Relaxed structures from a DFT study of the reaction SiH2Cl2(g) → SiHCl2* + H* (dissociative adsorption) at the two atoms of one dimer (bare Si and bare Si) on clean Si(001)-2×1, with one As atom in the nearest like top site that isn't bonded to the site

They can include metastable forms and reference structures, such as a clean host or a free molecule. Learned potentials proposed many of the starting structures, and made any amorphous part.

A slab (AsCl2H34Si112, net moment 1 μB), relaxed in r2SCAN+rVV10 with the first 64 atoms held:
149
Lattice="15.3748 0 0 0 15.3748 0 0 0 25" pbc="T T F"
H 1.922 0.789 6
H 5.766 0.789 6
H 9.609 0.789 6
H 13.453 0.789 6
H 1.922 3.055 6
H 5.766 3.055 6
H 9.609 3.055 6
H 13.453 3.055 6
H 1.922 4.633 6
H 5.766 4.633 6
H 9.609 4.633 6
H 13.453 4.633 6
H 1.922 6.899 6
H 5.766 6.899 6
H 9.609 6.899 6
H 13.453 6.899 6
H 1.922 8.476 6
H 5.766 8.476 6
H 9.609 8.476 6
H 13.453 8.476 6
H 1.922 10.742 6
H 5.766 10.742 6
H 9.609 10.742 6
H 13.453 10.742 6
H 1.922 12.32 6
H 5.766 12.32 6
H 9.609 12.32 6
H 13.453 12.32 6
H 1.922 14.586 6
H 5.766 14.586 6
H 9.609 14.586 6
H 13.453 14.586 6
Si 1.922 1.922 6.968
Si 5.766 1.922 6.968
Si 9.609 1.922 6.968
Si 13.453 1.922 6.968
Si 1.922 5.766 6.968
Si 5.766 5.766 6.968
Si 9.609 5.766 6.968
Si 13.453 5.766 6.968
Si 1.922 9.609 6.968
Si 5.766 9.609 6.968
Si 9.609 9.609 6.968
Si 13.453 9.609 6.968
Si 1.922 13.453 6.968
Si 5.766 13.453 6.968
Si 9.609 13.453 6.968
Si 13.453 13.453 6.968
Si 0 1.922 8.327
Si 3.844 1.922 8.327
Si 7.687 1.922 8.327
Si 11.531 1.922 8.327
Si 0 5.766 8.327
Si 3.844 5.766 8.327
Si 7.687 5.766 8.327
Si 11.531 5.766 8.327
Si 0 9.609 8.327
Si 3.844 9.609 8.327
Si 7.687 9.609 8.327
Si 11.531 9.609 8.327
Si 0 13.453 8.327
Si 3.844 13.453 8.327
Si 7.687 13.453 8.327
Si 11.531 13.453 8.327
Si 3.867 0.001 9.689
Si 7.631 0 9.688
Si 15.313 -0.001 9.682
Si 3.906 3.843 9.68
Si 7.666 3.843 9.68
Si 11.593 3.845 9.678
Si 15.359 3.844 9.688
Si 3.866 7.686 9.687
Si 7.627 7.686 9.682
Si 11.547 7.689 9.683
Si 15.314 7.688 9.68
Si 3.906 11.532 9.68
Si 7.67 11.533 9.682
Si 11.59 11.53 9.685
Si 15.353 11.531 9.688
Si 11.546 15.373 9.686
Si 1.893 0.001 10.94
Si 1.954 3.846 10.944
Si 9.637 3.847 10.928
Si 1.894 7.686 10.939
Si 9.582 7.689 10.942
Si 1.951 11.533 10.938
Si 9.634 11.534 10.943
Si 9.586 -0.001 10.956
Si 5.788 3.841 11.136
Si 13.475 3.846 11.14
Si 5.744 7.68 11.146
Si 13.426 7.691 11.135
Si 5.793 11.532 11.136
Si 13.474 11.53 11.149
Si 13.424 15.368 11.14
Si 5.746 0.006 11.151
Si 9.58 5.762 12.247
Si 1.924 1.922 12.269
Si 9.584 1.936 12.253
Si 1.924 5.769 12.273
Si 1.922 9.61 12.262
Si 9.594 9.613 12.262
Si 9.608 13.448 12.282
Si 1.92 13.454 12.267
Si 13.464 1.921 12.54
Si 13.461 5.771 12.544
Si 5.769 9.612 12.54
Si 5.764 13.45 12.549
Si 5.779 1.932 12.561
Si 5.785 5.752 12.552
Si 13.444 9.603 12.557
Si 13.445 13.451 12.56
Si 0.109 1.813 13.806
Si 7.829 1.909 13.784
Si 11.418 1.948 13.763
Si 3.742 2.031 13.804
Si 3.754 5.651 13.797
Si 11.405 5.745 13.755
Si 7.83 5.794 13.778
Si 0.108 5.879 13.812
Si 0.108 9.504 13.799
Si 7.783 9.478 13.804
Si 3.743 9.726 13.789
Si 11.394 9.706 13.785
Si 3.736 13.347 13.802
Si 11.42 13.324 13.826
Si 7.785 13.548 13.81
Si 0.104 13.564 13.805
Si 2.855 0.003 14.538
Si 0.987 3.846 14.541
Si 2.887 7.687 14.518
Si 0.99 11.534 14.534
Si 8.665 11.508 14.548
Si 10.493 15.335 14.545
Si 10.493 7.714 14.636
Si 10.643 3.847 14.913
Si 8.279 0.038 15.202
As 8.236 3.851 15.181
Si 0.629 0 15.267
Si 3.211 3.846 15.258
Si 8.219 7.636 15.261
Si 0.671 7.695 15.251
Si 3.214 11.531 15.258
Si 10.894 11.501 15.265
H 13.398 8.701 16.258
H 11.139 7.755 16.433
Si 12.515 7.866 17.086
Cl 13.207 5.961 17.21
Cl 12.22 8.674 18.915

A slab (AsCl2H34Si112, net moment 1 μB), relaxed in r2SCAN+rVV10 with the first 64 atoms held:
149
Lattice="15.3748 0 0 0 15.3748 0 0 0 25" pbc="T T F"
H 1.922 0.789 6
H 5.766 0.789 6
H 9.609 0.789 6
H 13.453 0.789 6
H 1.922 3.055 6
H 5.766 3.055 6
H 9.609 3.055 6
H 13.453 3.055 6
H 1.922 4.633 6
H 5.766 4.633 6
H 9.609 4.633 6
H 13.453 4.633 6
H 1.922 6.899 6
H 5.766 6.899 6
H 9.609 6.899 6
H 13.453 6.899 6
H 1.922 8.476 6
H 5.766 8.476 6
H 9.609 8.476 6
H 13.453 8.476 6
H 1.922 10.742 6
H 5.766 10.742 6
H 9.609 10.742 6
H 13.453 10.742 6
H 1.922 12.32 6
H 5.766 12.32 6
H 9.609 12.32 6
H 13.453 12.32 6
H 1.922 14.586 6
H 5.766 14.586 6
H 9.609 14.586 6
H 13.453 14.586 6
Si 1.922 1.922 6.968
Si 5.766 1.922 6.968
Si 9.609 1.922 6.968
Si 13.453 1.922 6.968
Si 1.922 5.766 6.968
Si 5.766 5.766 6.968
Si 9.609 5.766 6.968
Si 13.453 5.766 6.968
Si 1.922 9.609 6.968
Si 5.766 9.609 6.968
Si 9.609 9.609 6.968
Si 13.453 9.609 6.968
Si 1.922 13.453 6.968
Si 5.766 13.453 6.968
Si 9.609 13.453 6.968
Si 13.453 13.453 6.968
Si 0 1.922 8.327
Si 3.844 1.922 8.327
Si 7.687 1.922 8.327
Si 11.531 1.922 8.327
Si 0 5.766 8.327
Si 3.844 5.766 8.327
Si 7.687 5.766 8.327
Si 11.531 5.766 8.327
Si 0 9.609 8.327
Si 3.844 9.609 8.327
Si 7.687 9.609 8.327
Si 11.531 9.609 8.327
Si 0 13.453 8.327
Si 3.844 13.453 8.327
Si 7.687 13.453 8.327
Si 11.531 13.453 8.327
Si 3.867 0.001 9.689
Si 7.63 0.001 9.687
Si 11.546 -0.001 9.685
Si 15.313 -0.001 9.682
Si 3.906 3.843 9.679
Si 7.663 3.842 9.678
Si 11.592 3.844 9.676
Si 15.359 3.844 9.686
Si 3.866 7.686 9.687
Si 7.628 7.687 9.683
Si 11.547 7.69 9.683
Si 15.314 7.689 9.68
Si 3.906 11.531 9.682
Si 7.673 11.531 9.685
Si 11.591 11.53 9.686
Si 15.354 11.531 9.689
Si 1.893 -0.001 10.939
Si 1.955 3.842 10.941
Si 9.634 3.844 10.923
Si 1.894 7.688 10.938
Si 9.584 7.693 10.944
Si 1.951 11.53 10.941
Si 9.637 11.53 10.95
Si 9.585 0.001 10.953
Si 5.788 3.842 11.137
Si 13.475 3.844 11.135
Si 5.744 7.681 11.147
Si 13.426 7.695 11.135
Si 5.794 11.532 11.138
Si 13.424 15.368 11.139
Si 5.745 0.007 11.151
Si 13.475 11.529 11.15
Si 9.571 5.758 12.236
Si 1.925 1.919 12.269
Si 9.583 1.937 12.252
Si 1.929 5.766 12.265
Si 1.919 9.607 12.269
Si 9.602 9.611 12.279
Si 1.919 13.453 12.267
Si 9.604 13.451 12.278
Si 13.464 1.921 12.539
Si 13.463 5.77 12.534
Si 5.77 9.611 12.543
Si 5.762 13.452 12.548
Si 5.779 1.933 12.563
Si 5.786 5.753 12.554
Si 13.444 9.605 12.563
Si 13.444 13.452 12.559
Si 11.4 5.751 13.729
Si 0.108 1.806 13.805
Si 7.831 1.911 13.786
Si 3.743 2.031 13.805
Si 11.419 1.955 13.763
Si 3.751 5.653 13.794
Si 7.831 5.798 13.781
Si 0.112 5.872 13.797
Si 0.104 9.498 13.808
Si 7.784 9.479 13.812
Si 3.743 9.725 13.795
Si 11.405 9.714 13.809
Si 3.735 13.348 13.801
Si 11.415 13.333 13.819
Si 0.103 13.558 13.804
Si 7.784 13.555 13.806
Si 2.854 0.003 14.539
Si 0.986 3.839 14.533
Si 2.881 7.688 14.521
Si 0.988 11.528 14.539
Si 8.662 11.515 14.543
Si 10.491 15.343 14.543
Si 10.5 7.715 14.637
Si 10.649 3.859 14.906
Si 8.277 0.041 15.205
As 8.242 3.855 15.182
Si 0.665 7.682 15.25
Si 3.207 3.847 15.255
Si 8.227 7.636 15.266
Si 3.213 11.532 15.259
Si 10.883 11.522 15.263
Si 0.627 15.369 15.267
H 13.377 6.632 16.201
H 11.152 7.655 16.409
Si 12.487 7.381 17.102
Cl 13.252 9.197 17.551
Cl 12.034 6.297 18.748

A slab (AsCl2H34Si112, net moment 1 μB), relaxed in r2SCAN+rVV10 with the first 64 atoms held:
149
Lattice="15.3748 0 0 0 15.3748 0 0 0 25" pbc="T T F"
H 1.922 0.789 6
H 5.766 0.789 6
H 9.609 0.789 6
H 13.453 0.789 6
H 1.922 3.055 6
H 5.766 3.055 6
H 9.609 3.055 6
H 13.453 3.055 6
H 1.922 4.633 6
H 5.766 4.633 6
H 9.609 4.633 6
H 13.453 4.633 6
H 1.922 6.899 6
H 5.766 6.899 6
H 9.609 6.899 6
H 13.453 6.899 6
H 1.922 8.476 6
H 5.766 8.476 6
H 9.609 8.476 6
H 13.453 8.476 6
H 1.922 10.742 6
H 5.766 10.742 6
H 9.609 10.742 6
H 13.453 10.742 6
H 1.922 12.32 6
H 5.766 12.32 6
H 9.609 12.32 6
H 13.453 12.32 6
H 1.922 14.586 6
H 5.766 14.586 6
H 9.609 14.586 6
H 13.453 14.586 6
Si 1.922 1.922 6.968
Si 5.766 1.922 6.968
Si 9.609 1.922 6.968
Si 13.453 1.922 6.968
Si 1.922 5.766 6.968
Si 5.766 5.766 6.968
Si 9.609 5.766 6.968
Si 13.453 5.766 6.968
Si 1.922 9.609 6.968
Si 5.766 9.609 6.968
Si 9.609 9.609 6.968
Si 13.453 9.609 6.968
Si 1.922 13.453 6.968
Si 5.766 13.453 6.968
Si 9.609 13.453 6.968
Si 13.453 13.453 6.968
Si 0 1.922 8.327
Si 3.844 1.922 8.327
Si 7.687 1.922 8.327
Si 11.531 1.922 8.327
Si 0 5.766 8.327
Si 3.844 5.766 8.327
Si 7.687 5.766 8.327
Si 11.531 5.766 8.327
Si 0 9.609 8.327
Si 3.844 9.609 8.327
Si 7.687 9.609 8.327
Si 11.531 9.609 8.327
Si 0 13.453 8.327
Si 3.844 13.453 8.327
Si 7.687 13.453 8.327
Si 11.531 13.453 8.327
Si 3.867 0.001 9.688
Si 7.63 0.001 9.687
Si 15.314 -0.001 9.681
Si 3.905 3.844 9.681
Si 7.662 3.843 9.679
Si 11.591 3.844 9.677
Si 15.36 3.844 9.686
Si 3.866 7.686 9.688
Si 7.626 7.687 9.683
Si 11.547 7.69 9.683
Si 15.315 7.688 9.68
Si 3.908 11.531 9.682
Si 7.67 11.532 9.685
Si 11.59 11.53 9.685
Si 15.356 11.531 9.688
Si 11.546 15.373 9.685
Si 1.894 0 10.939
Si 1.954 3.846 10.944
Si 9.633 3.844 10.924
Si 1.893 7.687 10.94
Si 9.582 7.693 10.943
Si 1.953 11.531 10.94
Si 9.636 11.531 10.947
Si 9.585 -0.001 10.953
Si 5.786 3.844 11.141
Si 13.476 3.844 11.134
Si 5.743 7.68 11.149
Si 13.427 7.694 11.133
Si 5.794 11.529 11.142
Si 13.476 11.532 11.146
Si 13.425 15.368 11.137
Si 5.745 0.006 11.151
Si 9.571 5.758 12.238
Si 1.924 1.921 12.268
Si 9.581 1.935 12.251
Si 1.922 5.768 12.273
Si 1.921 9.609 12.266
Si 9.599 9.612 12.273
Si 9.606 13.45 12.28
Si 1.92 13.454 12.267
Si 13.466 1.921 12.535
Si 13.465 5.769 12.534
Si 5.77 9.607 12.55
Si 5.763 13.451 12.55
Si 5.777 1.932 12.562
Si 5.782 5.756 12.56
Si 13.449 9.607 12.554
Si 13.446 13.453 12.559
Si 11.404 5.744 13.726
Si 0.109 1.812 13.804
Si 7.829 1.906 13.785
Si 11.421 1.946 13.756
Si 3.741 2.031 13.805
Si 3.744 5.659 13.803
Si 7.832 5.799 13.783
Si 0.104 5.879 13.811
Si 0.106 9.503 13.802
Si 7.789 9.48 13.815
Si 3.739 9.718 13.8
Si 11.409 9.721 13.792
Si 3.735 13.347 13.803
Si 11.419 13.328 13.82
Si 0.105 13.563 13.804
Si 7.786 13.551 13.809
Si 2.853 0.002 14.538
Si 0.983 3.846 14.538
Si 2.859 7.688 14.535
Si 0.99 11.533 14.535
Si 8.671 11.514 14.548
Si 10.49 15.337 14.542
Si 10.521 7.719 14.62
Si 10.643 3.847 14.892
Si 8.277 0.039 15.211
As 8.241 3.851 15.178
Si 0.628 -0.001 15.266
Si 3.205 3.846 15.258
Si 8.251 7.637 15.265
Si 0.635 7.695 15.265
Si 3.213 11.531 15.259
Si 10.897 11.514 15.268
H 11.457 7.757 16.261
Cl 13.198 5.8 17.391
H 10.295 5.905 17.407
Si 11.444 6.818 17.47
Cl 11.342 8.03 19.085
